Relaxed structures from a DFT study of a regular O atom near the interface of amorphous Al2O3 on amorphous InGaZnO4

They can include metastable forms and reference structures, such as a clean host or a free molecule. Learned potentials proposed many of the starting structures, and made any amorphous part.

A reaction's end (Al52Ga20HIn20O158Zn20, charge +1), relaxed in HSE06:
271
Lattice="11 0 0 0 11 0 0 0 25.6374" pbc="T T T"
O 7.586 9.474 0.249
O 0.288 9.915 0.239
Ga 8.352 3.813 0.29
Zn 6.866 0.225 0.612
In 2.457 3.972 0.611
Zn 3.638 0.524 0.704
O 5.732 7.161 0.666
O 5.773 3.226 1.12
Ga 5.688 5.295 1.135
O 8.961 5.389 1.062
In 3.586 7.533 1.084
O 1.388 7.703 1.115
In 9.423 9.099 1.098
O 3.823 5.402 1.226
In 10.936 6.162 1.163
O 3.055 2.23 1.609
O 9.025 2.724 1.606
O 3.35 9.741 1.551
O 0.386 0.961 1.728
Zn 10.927 2.862 1.661
Zn 1.481 9.63 1.831
O 5.544 0.343 2.071
O 0.881 4.46 2.197
Ga 5.777 2.088 2.529
O 9.695 7.525 2.541
O 8.857 10.507 2.61
O 6.388 5.54 2.892
Zn 8.448 5.799 2.943
Ga 10.429 0.289 3.136
O 4.368 7.704 3.09
Ga 2.88 2.006 3.418
In 4.375 9.895 3.401
Zn 8.79 2.821 3.536
O 0.465 9.708 3.51
O 1.133 6.696 3.701
O 7.123 1.908 3.772
O 4.62 2.664 3.874
Ga 1.345 4.845 3.989
Ga 10.81 7.948 3.963
O 2.954 0.311 4.054
Zn 5.026 4.683 4.07
O 9.238 4.531 4.244
Zn 2.95 7.104 4.296
In 6.093 7.391 4.309
O 6.183 9.464 4.291
O 10.066 1.503 4.432
O 1.669 2.965 4.355
In 7.636 10.923 4.409
O 3.213 5.157 4.578
Zn 1.703 10.139 5.013
O 7.95 6.948 5.051
O 3.084 8.817 5.154
Ga 5.712 2.34 5.511
O 6.204 4.135 5.548
Zn 0.087 2.765 5.638
O 10.715 8.061 5.753
O 8.924 10.148 5.843
O 0.801 4.809 5.857
In 8.242 5.024 5.958
O 6.671 0.902 6.072
O 5.124 6.799 6.106
In 2.749 3.944 6.329
O 4.117 2.243 6.546
Zn 0.318 6.456 6.703
In 8.765 8.217 6.695
O 0.997 10.658 6.76
In 3.97 8.255 6.964
In 9.948 0.38 7.143
Zn 2.76 0.846 7.112
O 9.729 2.485 7.139
O 1.466 2.461 7.166
Zn 5.628 5.342 7.396
O 9.435 6.247 7.37
O 4.244 10.34 7.363
O 1.849 7.55 7.587
O 7.444 4.436 7.796
O 7.043 8.781 7.823
Ga 0.927 9.142 7.844
In 6.411 10.81 7.801
O 3.958 4.443 7.947
O 8.378 0.37 8.547
In 8.042 2.562 8.546
Ga 4.36 2.686 8.516
O 10.202 8.91 8.459
O 6.035 1.895 8.656
In 0.234 3.029 8.776
Zn 8.563 5.529 9.013
O 3.305 1.137 9.092
O 4.235 8.272 9.074
Ga 3.891 10.162 9.245
O 10.892 0.979 9.314
O 5.906 6.056 9.297
O 1.99 9.687 9.332
O 9.458 3.829 9.638
Zn 2.265 7.527 9.58
In 6.318 8.096 9.651
O 5.651 10.4 9.925
Zn 1.609 0.474 10
O 1.622 3.898 10.012
Ga 9.993 7.962 10.073
O 8.327 7.092 10.206
O 4.475 3.397 10.357
Ga 4.691 5.255 10.393
O 0.468 6.941 10.398
In 9.341 0.246 10.526
Zn 5.998 1.385 10.575
O 7.926 1.783 10.709
O 3.192 6.371 10.795
Ga 2.819 3 11.165
O 9.747 9.374 11.291
O 2.075 1.39 11.596
In 1.196 5.344 11.617
In 9.145 3.106 11.705
O 3.407 9.33 11.828
O 5.406 5.901 12.048
Zn 7.496 6.379 11.977
Ga 4.218 7.489 11.995
O 5.917 8.424 11.985
O 5.191 1.223 12.286
O 10.947 3.711 12.298
Zn 5.055 10.31 12.297
O 10.082 1.036 12.482
O 2.809 4.194 12.533
O 8.084 4.662 12.475
Ga 0.885 1.242 12.962
Ga 9.805 8.918 13.091
O 8.299 7.785 13.248
Ga 2.294 9.118 13.305
Zn 4.33 4.846 13.446
O 0.545 8.28 13.422
O 3.241 7.36 13.522
Ga 5.949 2.02 13.71
O 0.616 5.62 13.659
O 7.811 2.208 13.788
Ga 6.683 8.457 13.802
O 1.501 10.753 13.859
O 5.87 3.82 14.041
Al 0.055 4.014 14.095
Al 7.724 4.094 14.101
O 6.264 10.209 14.072
O 0.833 2.42 14.328
O 9.509 9.996 14.549
Al 0.652 6.996 14.657
In 9.292 1.098 14.787
O 9.416 3.856 14.86
O 7.438 5.599 15.082
O 3.076 9.245 15.101
O 5.724 7.623 15.24
O 4.11 5.703 15.342
Al 3.624 7.522 15.327
O 5.333 1.461 15.399
O 10.191 7.269 15.591
Al 1.903 10.455 15.606
Al 6.187 10.939 15.68
O 3.053 3.39 15.794
O 1.963 6.782 15.772
Al 5.801 5.724 15.852
O 0.668 4.255 16.027
Al 9.812 9.01 16.017
Al 1.375 2.509 16.061
Al 2.444 5.044 16.068
Al 8.637 6.514 16.054
O 7.831 0.323 16.227
O 2.218 0.995 16.297
O 8.177 8.277 16.342
Al 4.588 2.779 16.406
O 0.438 9.695 16.363
O 10.487 1.883 16.468
Al 9.789 3.584 16.67
O 5.72 4.131 16.796
O 5.523 9.766 16.801
Al 6.506 8.24 16.936
O 8.057 2.839 17.239
O 8.931 5.173 17.207
O 3.948 7.681 17.276
O 6.648 6.416 17.384
Al 7.27 4.36 17.616
O 2.713 10.182 17.714
Al 7.898 1.178 17.772
O 2.5 5.207 17.84
Al 4.17 9.326 17.834
O 4.275 1.955 17.922
O 1.516 2.584 18.042
Al 2.619 1.063 18.131
Al 0.964 9.602 18.072
Al 2.699 6.887 18.283
O 10.318 3.533 18.491
O 1.351 7.962 18.537
O 6.48 0.567 18.641
Al 1.145 4.307 18.642
O 10.182 9.116 18.579
Al 10.877 1.804 18.652
O 6.743 8.527 18.713
O 0.852 0.216 18.838
O 9.312 0.843 18.767
O 0.125 5.76 18.917
Al 7.208 6.821 19.147
Al 9.457 5.068 19.208
O 7.46 4.757 19.331
O 8.943 6.848 19.334
Al 10.692 7.461 19.278
Al 5.11 1.539 19.456
O 4.547 9.37 19.621
Al 9.481 10.328 19.661
Al 6.377 9.999 19.779
O 3.321 0.918 19.879
O 3.447 6.77 19.891
O 1.886 4.231 20.334
O 5.954 6.422 20.345
O 0.447 1.923 20.452
O 5.972 2.821 20.472
O 7.986 10.199 20.503
Al 0.975 0.202 20.719
Al 4.833 7.789 20.702
Al 6.169 4.654 20.753
O 5.553 0.384 20.866
O 9.769 4.715 20.94
O 2.082 9.757 20.862
Al 3.754 10.507 20.911
Al 2.931 5.509 20.995
O 0.101 7.498 21.007
O 10.44 10.388 21.095
Al 1.302 3.001 21.476
O 6.183 8.806 21.451
O 4.376 4.621 21.552
Al 6.598 1.67 21.822
Al 0.045 5.799 21.794
Al 1.665 8.172 21.774
O 3.628 8.158 22.018
O 1.814 6.274 22.123
Al 7.587 9.626 22.119
O 8.259 2.356 22.266
O 7.187 4.879 22.286
Al 8.872 4.215 22.384
O 1.009 0.471 22.534
O 2.711 2.436 22.498
O 0.448 3.978 22.636
O 3.861 10.901 22.726
Al 4.158 3.373 22.751
Al 10.614 10.245 22.875
O 6.956 0.105 22.981
O 9.047 9.089 22.987
O 5.613 2.483 23.127
O 9.779 5.952 23.082
Al 2.48 0.823 23.307
O 0.767 8.857 23.278
Al 4.146 7.847 23.649
Al 6.599 5.749 23.714
O 4.976 6.317 23.735
Al 5.334 10.78 23.697
Al 9.278 7.479 23.76
Al 8.752 1.74 23.869
O 10.026 0.541 24.181
O 9.331 3.554 24.202
O 7.567 7.168 24.177
Al 0.118 3.937 24.325
O 5.365 9.081 24.253
O 4.004 3.882 24.501
H 4.228 4.85 24.456
O 2.828 8.016 24.762
O 2.187 0.559 24.979
Al 5.861 2.66 24.976
Al 1.042 8.392 25.015
O 5.165 0.884 25.089
O 6.721 4.555 25.067
O 7.54 1.917 25.162
O 0.976 5.154 25.232
O 10.25 7.689 25.232
Al 6.578 8.212 25.227
O 0.591 2.59 25.358
Al 0.476 0.746 25.51
